Relaxed surfaces of CsZr3Sc6Te12 (P-62m)

Miller indices refer to the conventional cell with roughly a = 6.9 Å, c = 16.7 Å. A slab's termination, or an adsorbate's site, needn't be the most stable one. Unless it was free, the lattice is the bulk crystal's, which may come from another functional.

A (0001) slab (2 Cs, 12 Sc, 24 Te and 6 Zr atoms), relaxed in r2SCAN+rVV10:
44
Lattice="6.9821 0 0 0 12.0933 0 0 0 32.9721" pbc="T T F"
Cs 0 0 8.462
Te 2.322 4.029 11.144
Te 2.322 8.064 11.144
Te 2.374 0 11.161
Te 5.803 2.048 11.172
Te 5.811 6.047 11.151
Te 5.803 10.045 11.172
Sc 1.157 6.047 12.735
Sc 4.68 0 12.787
Sc 1.174 2.027 12.759
Sc 4.634 4.061 12.761
Sc 4.634 8.033 12.761
Sc 1.174 10.066 12.759
Te 0.01 0 14.665
Te 3.494 2.016 14.667
Te 6.979 4.032 14.667
Te 3.482 6.047 14.678
Te 6.979 8.062 14.667
Te 3.494 10.077 14.667
Zr 4.652 0 16.484
Zr 1.165 2.018 16.485
Zr 4.656 4.028 16.488
Zr 1.161 6.047 16.488
Zr 4.656 8.065 16.488
Zr 1.165 10.075 16.485
Te 6.973 0 18.294
Te 3.488 2.015 18.305
Te 0.003 4.03 18.305
Te 3.501 6.047 18.307
Te 0.003 8.063 18.305
Te 3.488 10.078 18.305
Sc 4.648 0 20.237
Sc 1.143 1.986 20.211
Sc 4.665 4.019 20.213
Sc 1.189 6.047 20.185
Sc 4.665 8.074 20.213
Sc 1.143 10.107 20.211
Te 2.32 0 21.821
Te 5.813 2.018 21.828
Te 2.311 3.999 21.801
Te 5.865 6.047 21.811
Te 2.311 8.095 21.801
Te 5.813 10.076 21.828
Cs 3.491 6.047 24.511

A (11-21) slab (4 Cs, 24 Sc, 48 Te and 12 Zr atoms), relaxed in r2SCAN+rVV10 with the first 32 atoms held:
88
Lattice="12.0933 0 0 6.0467 16.9554 0 0 0 30.4026" pbc="T T F"
Te 10.056 9.825 13.149
Te 14.13 9.825 13.149
Zr 8.064 15.278 13.121
Zr 12.093 15.279 13.118
Zr 16.122 15.278 13.121
Te 6.047 9.818 13.185
Cs 12.093 6.681 13.689
Sc 2.005 1.971 13.881
Sc 6.047 1.967 13.899
Sc 10.088 1.971 13.881
Te 8.062 13.018 15.022
Te 12.093 13.023 15.023
Te 16.124 13.018 15.022
Te 4.01 3.302 15.344
Te 8.084 3.302 15.344
Te 12.093 3.294 15.38
Sc 6.047 10.91 15.781
Sc 10.088 10.914 15.763
Sc 14.098 10.914 15.763
Te 8.062 16.58 15.772
Te 12.093 16.576 15.771
Te 16.124 16.58 15.772
Zr 6.047 14.56 16.534
Zr 10.076 14.559 16.537
Zr 14.111 14.559 16.537
Te 4.01 9.107 16.565
Te 8.084 9.107 16.565
Te 12.093 9.099 16.602
Cs 6.047 5.962 17.105
Sc 12.093 1.248 17.315
Sc 4.042 1.252 17.297
Sc 8.052 1.252 17.297
Te 12.093 14.492 8.142
Te 8.063 14.481 8.155
Te 16.123 14.481 8.155
Te 2.013 1.032 8.884
Te 6.047 1.037 8.88
Te 10.081 1.032 8.884
Sc 6.047 12.598 9.073
Sc 10.093 12.602 9.073
Sc 14.094 12.602 9.073
Te 4.019 10.655 9.566
Te 8.075 10.655 9.566
Te 12.093 10.659 9.591
Zr 6.047 15.961 9.818
Zr 10.08 15.962 9.822
Zr 14.107 15.962 9.822
Cs 6.047 7.491 10.326
Sc 4.026 2.372 10.488
Sc 8.067 2.372 10.488
Sc 12.093 2.396 10.491
Te 6.047 3.943 11.747
Te 2.029 3.964 11.733
Te 10.065 3.964 11.733
Te 6.047 13.714 11.694
Te 10.076 13.712 11.696
Te 14.111 13.712 11.696
Sc 8.056 11.599 12.314
Sc 12.093 11.583 12.314
Sc 16.131 11.599 12.314
Te 4.03 0.314 12.441
Te 8.063 0.314 12.441
Te 12.093 0.314 12.433
Te 10.058 12.082 18.478
Te 14.128 12.082 18.478
Te 6.047 11.979 18.581
Te 2.036 2.664 18.743
Te 10.057 2.664 18.743
Te 6.047 2.564 18.839
Zr 7.997 14.055 18.848
Zr 16.189 14.055 18.848
Zr 12.093 14.065 18.878
Sc 4.056 9.872 19.261
Sc 8.037 9.872 19.261
Sc 12.093 9.988 19.276
Te 10.045 16.026 19.269
Te 14.142 16.026 19.269
Te 6.047 16.084 19.394
Te 6.047 8.315 20.32
Te 10.089 8.748 20.684
Te 14.098 8.748 20.684
Sc 6.047 0.624 20.908
Sc 1.993 0.811 20.875
Sc 10.1 0.811 20.875
Cs 12.093 5.348 20.934
Te 12.093 1.741 22.506
Te 4.01 0.906 22.696
Te 8.083 0.906 22.696

A (11-22) slab (4 Cs, 24 Sc, 48 Te and 12 Zr atoms), relaxed in r2SCAN+rVV10 with the first 40 atoms held:
88
Lattice="12.0933 0 0 0 18.0014 0 0 0 30.9745" pbc="T T F"
Te 2.016 15.617 12.82
Te 6.047 15.612 12.818
Te 10.078 15.617 12.82
Te 0 1.292 13.131
Te 4.01 1.307 13.097
Te 8.084 1.307 13.097
Zr 0 13.489 13.184
Zr 4.029 13.487 13.187
Zr 8.064 13.487 13.187
Te 0 10.912 14.627
Te 4.031 10.907 14.626
Te 8.062 10.907 14.626
Sc 0 16.918 14.643
Sc 4.042 16.925 14.626
Sc 8.052 16.925 14.626
Sc 2.005 8.701 14.953
Sc 6.047 8.694 14.97
Sc 10.088 8.701 14.953
Cs 6.047 3.584 15.331
Te 0 6.76 15.432
Te 4.01 6.775 15.398
Te 8.084 6.775 15.398
Te 0 14.258 16.036
Te 4.031 14.263 16.037
Te 8.062 14.263 16.037
Te 6.047 17.94 16.349
Te 2.037 17.954 16.315
Te 10.056 17.954 16.315
Zr 2.018 12.133 16.405
Zr 6.047 12.135 16.402
Zr 10.076 12.133 16.405
Te 2.016 9.553 17.843
Te 6.047 9.558 17.845
Te 10.078 9.553 17.843
Sc 2.005 15.571 17.844
Sc 10.088 15.571 17.844
Sc 6.047 15.564 17.861
Sc 0 7.34 18.188
Sc 4.042 7.347 18.171
Sc 8.052 7.347 18.171
Te 0 13.767 8.126
Te 4.031 13.769 8.123
Te 8.062 13.769 8.123
Sc 2.017 11.713 8.662
Sc 6.047 11.714 8.659
Sc 10.076 11.713 8.662
Te 0 9.724 8.812
Te 4.032 9.727 8.811
Te 8.061 9.727 8.811
Te 0 17.081 9.597
Te 4.032 17.079 9.604
Te 8.061 17.079 9.604
Zr 2.017 14.869 10.036
Zr 6.047 14.874 10.033
Zr 10.076 14.869 10.036
Sc 2.012 0.068 11.457
Sc 6.047 0.088 11.464
Sc 10.081 0.068 11.457
Te 2.017 12.277 11.458
Te 6.047 12.286 11.454
Te 10.076 12.277 11.458
Sc 0 10.058 11.662
Sc 4.053 10.053 11.661
Sc 8.041 10.053 11.661
Cs 0 4.98 12.144
Te 2.031 8.159 12.14
Te 10.062 8.159 12.14
Te 6.047 8.146 12.167
Cs 0 2.689 18.343
Zr 0 11.103 19.035
Zr 4.022 11.126 19.023
Zr 8.071 11.126 19.023
Te 6.047 5.718 19.097
Te 1.997 13.077 19.282
Te 6.047 13.07 19.29
Te 10.097 13.077 19.282
Te 2.023 5.902 19.372
Te 10.07 5.902 19.372
Te 4.015 16.622 19.577
Te 8.079 16.622 19.577
Te 0 16.665 19.559
Sc 4.011 14.271 21.176
Sc 8.082 14.271 21.176
Sc 0 14.353 21.204
Cs 6.047 0.123 22.434
Te 2.023 14.3 23.031
Te 10.07 14.3 23.031
Te 6.047 14.418 23.018

A (21-30) slab (5 Cs, 30 Sc, 60 Te and 15 Zr atoms), relaxed in r2SCAN+rVV10 with the first 37 atoms held:
110
Lattice="16.5921 0 0 0 18.4729 0 0 0 28.5932" pbc="T T F"
Te 5.33 5.694 12.753
Te 11.262 5.694 12.753
Te 1.82 11.875 12.761
Te 14.772 11.875 12.761
Zr 0 18.031 12.762
Sc 3.726 18.042 12.753
Sc 12.866 18.042 12.753
Te 5.33 1.764 13.547
Te 11.262 1.764 13.547
Te 1.815 7.917 13.523
Cs 8.296 7.917 13.523
Te 14.777 7.917 13.523
Zr 0 14.074 13.52
Sc 3.726 14.077 13.535
Sc 12.866 14.077 13.535
Te 1.82 3.958 14.284
Te 14.772 3.958 14.284
Zr 0 10.118 14.285
Sc 3.726 10.105 14.28
Sc 12.866 10.105 14.28
Te 5.33 16.292 14.268
Te 11.262 16.292 14.268
Te 1.82 0 15.046
Te 14.772 0 15.046
Zr 0 6.156 15.048
Sc 3.726 6.167 15.038
Sc 12.866 6.167 15.038
Te 5.33 12.292 15.038
Te 11.262 12.292 15.038
Zr 0 2.199 15.806
Sc 3.726 2.201 15.82
Sc 12.866 2.201 15.82
Te 5.33 8.361 15.832
Te 11.262 8.361 15.832
Te 1.815 14.514 15.808
Cs 8.296 14.514 15.808
Te 14.777 14.514 15.808
Te 1.98 16.936 7.922
Te 14.612 16.936 7.922
Te 1.886 12.987 8.763
Te 14.706 12.987 8.763
Sc 3.57 0.567 9.172
Sc 13.022 0.567 9.172
Te 4.885 2.969 9.238
Te 11.707 2.969 9.238
Te 1.818 9.158 9.668
Te 14.774 9.158 9.668
Zr 0 15.041 9.678
Zr 0 18.027 9.728
Sc 3.481 15.237 9.77
Sc 13.111 15.237 9.77
Te 1.816 5.287 10.425
Te 14.776 5.287 10.425
Te 5.337 17.365 10.405
Te 11.255 17.365 10.405
Zr 0 11.401 10.497
Sc 3.498 11.382 10.537
Sc 13.094 11.382 10.537
Cs 8.296 1.628 10.906
Te 5.248 13.531 11.13
Te 11.344 13.531 11.13
Te 1.79 1.344 11.258
Te 14.802 1.344 11.258
Zr 0 7.463 11.3
Sc 3.535 7.453 11.322
Sc 13.057 7.453 11.322
Sc 3.785 3.514 11.781
Sc 12.808 3.514 11.781
Te 5.278 9.62 11.846
Te 11.314 9.62 11.846
Te 1.784 15.824 11.967
Te 14.808 15.824 11.967
Zr 0 3.65 12.052
Zr 0 12.399 16.444
Te 5.4 4.396 16.567
Te 11.192 4.396 16.567
Te 2.067 10.489 16.637
Te 14.525 10.489 16.637
Zr 0 16.737 16.604
Sc 3.819 16.63 16.689
Sc 12.774 16.63 16.689
Zr 0 8.544 17.024
Te 5.47 0.423 17.298
Te 11.122 0.423 17.298
Sc 3.888 12.763 17.392
Sc 12.704 12.763 17.392
Te 2.093 6.599 17.508
Te 14.499 6.599 17.508
Zr 0 4.706 17.705
Te 1.948 2.644 18.129
Te 14.644 2.644 18.129
Sc 3.969 8.732 18.264
Sc 12.623 8.732 18.264
Te 5.277 14.936 18.295
Te 11.315 14.936 18.295
Zr 0 0.536 18.541
Cs 8.296 2.911 18.95
Sc 3.994 4.735 18.97
Sc 12.599 4.735 18.97
Te 1.966 16.983 19.005
Te 14.626 16.983 19.005
Sc 3.691 0.804 19.342
Sc 12.901 0.804 19.342
Cs 8.296 9.324 19.253
Te 4.736 11.089 19.434
Te 11.856 11.089 19.434
Te 5.192 6.972 20.024
Te 11.401 6.972 20.024
Te 4.749 2.808 20.873
Te 11.843 2.808 20.873

A (21-31) slab (5 Cs, 30 Sc, 60 Te and 15 Zr atoms), relaxed in r2SCAN+rVV10 with the first 46 atoms held:
110
Lattice="18.0014 0 0 -6.7702 17.1875 0 0 0 29.4547" pbc="T T F"
Te -1.03 3.849 12.46
Sc 10.954 3.852 12.45
Cs 3.584 9.921 12.589
Sc -1.525 10.259 12.716
Te 8.199 15.993 12.718
Te -2.314 16.599 12.923
Zr 14.391 5.194 12.968
Te 8.57 5.272 13.018
Te 0.324 0.127 13.215
Sc 12.308 0.123 13.224
Sc -0.178 6.558 13.467
Te 9.558 12.274 13.473
Zr 15.745 1.474 13.719
Te 9.924 1.566 13.732
Te -0.945 12.839 13.686
Te -5.097 13.592 13.969
Sc 6.898 13.578 13.963
Sc 1.176 2.829 14.241
Te 10.907 8.551 14.227
Te 0.394 9.142 14.473
Zr 10.328 14.943 14.477
Te 4.523 14.993 14.495
Te -3.739 9.873 14.724
Sc 8.245 9.876 14.714
Cs 0.876 15.945 14.853
Te 12.262 4.83 14.982
Sc -4.234 16.283 14.98
Te 1.748 5.436 15.187
Zr 11.683 11.218 15.232
Te 5.862 11.296 15.282
Sc 9.599 6.147 15.489
Te -2.384 6.152 15.479
Te 13.62 1.111 15.737
Sc -2.887 12.582 15.731
Te 3.117 1.675 15.95
Zr 13.037 7.498 15.983
Te 7.216 7.59 15.997
Sc 10.961 2.414 16.227
Te 16.966 2.429 16.233
Sc -1.533 8.853 16.505
Te 8.199 14.575 16.492
Zr 14.39 3.78 16.741
Te -2.314 15.166 16.737
Te 8.585 3.829 16.759
Sc 5.537 15.9 16.978
Te 11.555 15.897 16.988
Te 13.579 3.715 7.895
Te -0.759 5.185 8.46
Te 15.034 0.058 8.761
Te 9.117 6.809 8.781
Sc 11.196 5.026 8.926
Te 0.486 1.402 9.29
Sc 12.605 1.503 9.537
Te 9.626 13.655 9.62
Te 10.012 2.763 9.894
Zr 14.762 5.393 9.926
Sc -0.218 7.662 9.94
Zr 15.871 2.614 9.972
Cs 6.383 4.473 10.181
Te -5.018 14.966 10.16
Te 0.083 10.333 10.327
Sc 7.14 15.056 10.272
Te 10.949 10.007 10.385
Sc 0.982 4.015 10.482
Te 4.66 16.382 10.624
Zr 10.354 16.332 10.728
Te -3.718 11.333 10.952
Sc 8.464 11.378 11.022
Te 12.278 6.279 11.243
Sc 2.348 0.388 11.273
Te 5.981 12.706 11.326
Te 1.884 6.625 11.352
Sc 9.621 7.576 11.468
Zr 11.691 12.648 11.518
Te -2.423 7.58 11.743
Te 13.639 2.53 11.968
Te 3.123 3.013 12.042
Te 7.28 9.015 12.103
Sc -3.042 13.944 12.067
Zr 12.98 9.048 12.264
Zr 15.823 0.001 17.11
Te 9.296 10.751 17.298
Sc -0.077 5.072 17.389
Te -0.908 11.469 17.484
Zr 10.539 13.3 17.458
Te 10.083 0.184 17.63
Cs 4.906 4.899 17.685
Sc 6.755 12.112 17.833
Te 13.15 12.252 17.842
Zr 11.856 9.761 17.915
Sc 1.213 1.432 18.035
Te 10.808 7.101 18.022
Te 0.55 7.751 18.186
Sc 8.086 8.261 18.593
Te 14.376 8.515 18.557
Zr 13.323 5.817 18.68
Te 12.226 3.191 18.878
Sc -4.167 14.912 18.899
Te 5.173 14.011 18.99
Sc 9.782 4.703 19.05
Te 1.605 3.885 19.209
Te 15.798 4.626 19.43
Te 6.139 9.972 19.509
Sc -2.627 11.119 19.69
Cs 2.349 11.096 19.693
Sc -1.473 7.375 19.992
Te 7.797 6.086 20.337
Te -5.145 17.078 20.277
Te -2.939 13.518 20.936
Te -1.301 9.565 21.607

A (21-31) slab (5 Cs, 30 Sc, 60 Te and 15 Zr atoms), relaxed in r2SCAN+rVV10 with the first 46 atoms held:
110
Lattice="18.0014 0 0 -6.7702 17.1875 0 0 0 29.4225" pbc="T T F"
Te 0.319 1.544 12.459
Sc 12.315 1.529 12.454
Sc -0.178 7.968 12.732
Te 9.553 13.69 12.718
Te 9.939 2.944 12.986
Zr 15.744 2.895 12.967
Te -0.96 14.281 12.963
Te -5.093 15.012 13.215
Sc 6.891 15.015 13.205
Cs 6.293 3.897 13.344
Sc 1.183 4.235 13.471
Te 10.907 9.969 13.473
Te 0.394 10.575 13.678
Zr 10.329 16.358 13.723
Te 4.508 16.435 13.773
Te -3.739 11.291 13.97
Sc 8.245 11.287 13.979
Sc 2.53 0.534 14.222
Te 12.266 6.25 14.228
Te 1.763 6.815 14.44
Zr 11.683 12.638 14.474
Te 5.862 12.729 14.487
Te -2.389 7.568 14.724
Sc 9.607 7.554 14.718
Te 13.616 2.527 14.982
Sc -2.887 13.993 14.996
Te 3.102 3.118 15.227
Zr 13.036 8.919 15.231
Te 7.231 8.968 15.25
Te -1.03 3.849 15.479
Sc 10.954 3.852 15.469
Cs 3.584 9.921 15.608
Sc -1.525 10.259 15.735
Te 8.199 15.993 15.737
Te -2.314 16.599 15.942
Zr 14.391 5.194 15.987
Te 8.57 5.272 16.037
Te 0.324 0.127 16.234
Sc 12.308 0.123 16.243
Sc -0.178 6.558 16.486
Te 9.558 12.274 16.492
Zr 15.745 1.474 16.738
Te -0.945 12.839 16.704
Te 9.924 1.566 16.751
Te -5.097 13.592 16.988
Sc 6.898 13.578 16.982
Te 14.945 1.423 7.895
Te 0.584 2.887 8.455
Te 10.537 4.541 8.769
Te 9.623 14.946 8.773
Sc 12.535 2.718 8.913
Te -4.931 16.298 9.307
Sc 7.193 16.408 9.523
Te 10.992 11.349 9.608
Te 11.384 0.458 9.914
Zr 16.116 3.107 9.923
Sc 1.082 5.401 9.9
Zr 17.225 0.327 9.959
Te -3.664 12.674 10.152
Te 1.305 8.066 10.284
Sc 8.519 12.72 10.271
Te 12.298 7.709 10.388
Sc 2.342 1.74 10.475
Te 6.037 14.066 10.575
Zr 11.711 14.031 10.73
Te -2.377 9.035 10.961
Sc 9.808 9.08 11.022
Te 13.625 3.976 11.24
Te 3.16 4.381 11.332
Sc -3.058 15.28 11.28
Sc 10.942 5.263 11.44
Te 7.337 10.404 11.365
Zr 13.038 10.352 11.522
Te -1.079 5.286 11.754
Te 15.001 0.221 11.964
Te 4.461 0.715 12.044
Te 8.627 6.744 12.115
Sc -1.728 11.645 12.055
Cs 2.699 13.45 12.243
Zr 14.326 6.748 12.26
Zr 10.401 14.893 17.089
Te 10.692 8.459 17.242
Sc 1.249 2.779 17.406
Zr 11.881 11 17.499
Te 0.377 9.141 17.565
Te 4.642 15.057 17.614
Sc 8.123 9.806 17.804
Te -3.53 9.917 17.77
Te 12.193 4.776 17.985
Zr 13.192 7.44 18.007
Sc -4.149 16.327 18.043
Te 1.819 5.465 18.252
Cs 0.751 15.845 18.382
Te -2.291 6.168 18.494
Sc 9.563 5.976 18.606
Zr 14.664 3.486 18.719
Cs 5.576 4.475 18.822
Te 6.339 11.593 18.805
Sc -2.822 12.59 18.836
Te 13.584 0.849 18.885
Sc 11.17 2.404 19.04
Te 3.023 1.623 19.16
Te -0.865 2.244 19.429
Te 7.694 7.72 19.598
Sc -1.397 8.731 19.737
Sc -0.227 5 20.032
Te -2.876 15.017 20.089
Te 9.22 3.798 20.37
Te -1.943 11.092 20.984
Te -0.436 7.072 21.761
